Relaxed surfaces of ZnMg3Te4 (P-43m)

Miller indices refer to the conventional cell with roughly a = 6.4 Å. A slab's termination, or an adsorbate's site, needn't be the most stable one. Unless it was free, the lattice is the bulk crystal's, which may come from another functional.

A (110) slab (9 Mg, 12 Te and 3 Zn atoms), relaxed in r2SCAN+rVV10 with the first 8 atoms held:
24
Lattice="6.3536 0 0 0 8.9854 0 0 0 25.6205" pbc="T T F"
Mg 3.177 2.246 11.721
Te 1.54 4.493 11.653
Mg 3.177 6.739 11.721
Te 1.54 0 11.79
Zn 0 0 13.968
Te 4.814 2.178 13.968
Mg 0 4.493 13.968
Te 4.814 6.808 13.968
Te 1.485 0 7.03
Te 1.304 4.493 7.102
Mg 2.747 2.285 7.736
Mg 2.747 6.7 7.736
Mg 0.051 0 9.393
Zn 0.06 4.493 9.409
Te 4.845 2.32 9.495
Te 4.845 6.665 9.495
Te 1.602 0 16.096
Te 1.579 4.493 16.247
Mg 3.239 2.251 16.304
Mg 3.239 6.735 16.304
Zn 5.9 4.493 17.877
Mg 5.957 0 17.952
Te 4.715 2.333 18.647
Te 4.715 6.652 18.647

A (100) slab (6 Mg, 8 Te and 2 Zn atoms), relaxed in r2SCAN+rVV10:
16
Lattice="6.3536 0 0 0 6.3536 0 0 0 27.0272" pbc="T T F"
Te 4.98 1.701 8.749
Te 1.374 4.653 8.749
Mg 3.177 0 9.692
Zn 0 0 10.186
Mg 3.177 3.177 10.256
Te 1.634 1.444 11.894
Te 4.72 4.91 11.894
Mg 0 3.177 13.32
Mg 3.177 0 13.707
Te 4.91 1.634 15.133
Te 1.444 4.72 15.133
Zn 0 0 16.841
Mg 3.177 3.177 16.771
Mg 0 3.177 17.335
Te 1.701 1.374 18.278
Te 4.653 4.98 18.278

A (210) slab (12 Mg, 16 Te and 4 Zn atoms), relaxed in r2SCAN+rVV10 with the first 14 atoms held:
32
Lattice="6.3536 0 0 0 14.2071 0 0 0 27.1064" pbc="T T F"
Mg 3.177 4.262 11.422
Zn 0 11.366 11.422
Te 4.814 13.431 12.111
Te 1.54 6.371 12.198
Mg 0 1.421 12.843
Mg 3.177 8.524 12.843
Te 1.54 10.677 13.488
Te 4.814 3.617 13.575
Zn 0 5.683 14.264
Mg 3.177 12.786 14.264
Te 1.54 0.689 15.039
Te 4.814 7.749 14.952
Mg 3.177 2.841 15.684
Mg 0 9.945 15.684
Te 4.512 0.941 7.823
Zn 5.573 2.868 9.135
Te 4.499 5.149 9.143
Te 1.562 11.872 9.348
Mg 6.291 13.954 9.404
Mg 3.073 14.07 9.943
Mg 5.892 7.093 10.486
Te 1.401 2.137 10.568
Te 4.655 9.466 10.677
Te 1.327 4.807 16.369
Te 4.684 12.157 16.508
Mg 2.696 7.097 16.572
Zn 6.284 0.158 17.229
Mg 3.143 0.248 17.718
Te 4.868 2.247 17.822
Te 1.264 8.958 17.955
Mg 2.511 11.287 18.092
Te 1.263 13.393 19.283

A (210) slab (24 Mg, 32 Te and 8 Zn atoms), relaxed in r2SCAN+rVV10:
64
Lattice="12.7072 0 0 0 14.2071 0 0 0 25.6857" pbc="T T F"
Te 4.625 10.642 7.493
Te 10.917 10.824 7.611
Te 7.365 3.33 7.744
Te 1.797 3.305 7.756
Mg 4.561 3.167 8.407
Zn 12.622 9.29 8.418
Mg 5.996 12.41 8.83
Mg 8.858 5.279 9.008
Te 7.849 7.779 8.986
Mg 12.304 12.762 9.04
Te 11.103 0.949 9.129
Mg 2.373 5.394 9.256
Te 4.829 0.619 9.477
Te 1.67 7.987 9.545
Mg 3.522 10.158 9.845
Zn 6.915 2.138 9.942
Zn 0.268 2.634 9.866
Mg 9.409 9.848 9.868
Te 11.258 4.856 10.466
Te 4.703 4.986 10.673
Te 7.992 12.109 10.743
Te 1.577 12.007 10.78
Mg 6.398 7.208 11.23
Mg 9.75 0.034 11.376
Mg 12.535 7.112 11.535
Mg 3.096 0.015 11.554
Te 4.91 9.377 12.145
Te 11.116 9.386 12.074
Te 8.065 2.12 12.212
Te 1.524 2.199 12.204
Mg 9.702 4.34 12.741
Zn 6.467 11.415 12.806
Mg 3.349 4.184 12.945
Zn 0.114 11.316 12.88
Te 7.878 6.326 13.482
Te 1.711 6.404 13.473
Te 11.264 13.354 13.541
Te 4.763 13.345 13.612
Mg 9.449 8.509 14.132
Mg 6.182 1.413 14.151
Mg 3.397 8.491 14.31
Mg 0.044 1.317 14.456
Te 1.638 10.622 14.942
Te 7.931 10.725 14.906
Te 11.056 3.538 15.013
Te 4.905 3.668 15.22
Zn 0.561 6.387 15.744
Zn 6.621 5.891 15.819
Mg 9.875 12.573 15.841
Mg 3.055 12.883 15.817
Te 8.024 0.537 16.14
Te 11.183 7.905 16.209
Mg 8.727 3.131 16.43
Te 4.75 7.575 16.557
Mg 5.951 9.97 16.646
Te 1.495 0.745 16.7
Mg 2.504 3.245 16.678
Mg 12.35 10.321 16.855
Mg 10.915 5.358 17.279
Zn 6.269 13.441 17.268
Te 1.011 5.195 17.942
Te 8.15 5.219 17.93
Te 4.563 11.908 18.075
Te 10.978 12.089 18.193

A (110) slab (15 Mg, 20 Te and 5 Zn atoms), relaxed in r2SCAN+rVV10 with the first 16 atoms held:
40
Lattice="6.3536 0 0 0 8.9854 0 0 0 34.6059" pbc="T T F"
Zn 0 0 13.968
Te 4.814 2.178 13.968
Mg 0 4.493 13.968
Te 4.814 6.808 13.968
Te 1.54 0 16.145
Mg 3.177 2.246 16.214
Mg 3.177 6.739 16.214
Te 1.54 4.493 16.283
Mg 0 0 18.461
Te 4.814 2.315 18.461
Zn 0 4.493 18.461
Te 4.814 6.67 18.461
Te 1.54 4.493 20.638
Mg 3.177 2.246 20.707
Mg 3.177 6.739 20.707
Te 1.54 0 20.776
Te 1.458 0 7.019
Te 1.26 4.493 7.097
Mg 2.705 2.29 7.743
Mg 2.705 6.695 7.743
Mg 6.353 0 9.362
Zn 0.015 4.493 9.401
Te 4.803 2.321 9.501
Te 4.803 6.664 9.501
Te 1.521 4.493 11.631
Mg 3.157 2.235 11.749
Mg 3.157 6.75 11.749
Te 1.491 0 11.757
Zn 6.338 0 22.924
Mg 6.332 4.493 22.919
Te 4.786 2.174 22.987
Te 4.786 6.812 22.987
Te 1.57 0 25.075
Te 1.542 4.493 25.218
Mg 3.199 2.251 25.315
Mg 3.199 6.734 25.315
Mg 5.929 0 26.935
Zn 5.872 4.493 26.857
Te 4.693 2.334 27.642
Te 4.693 6.651 27.642
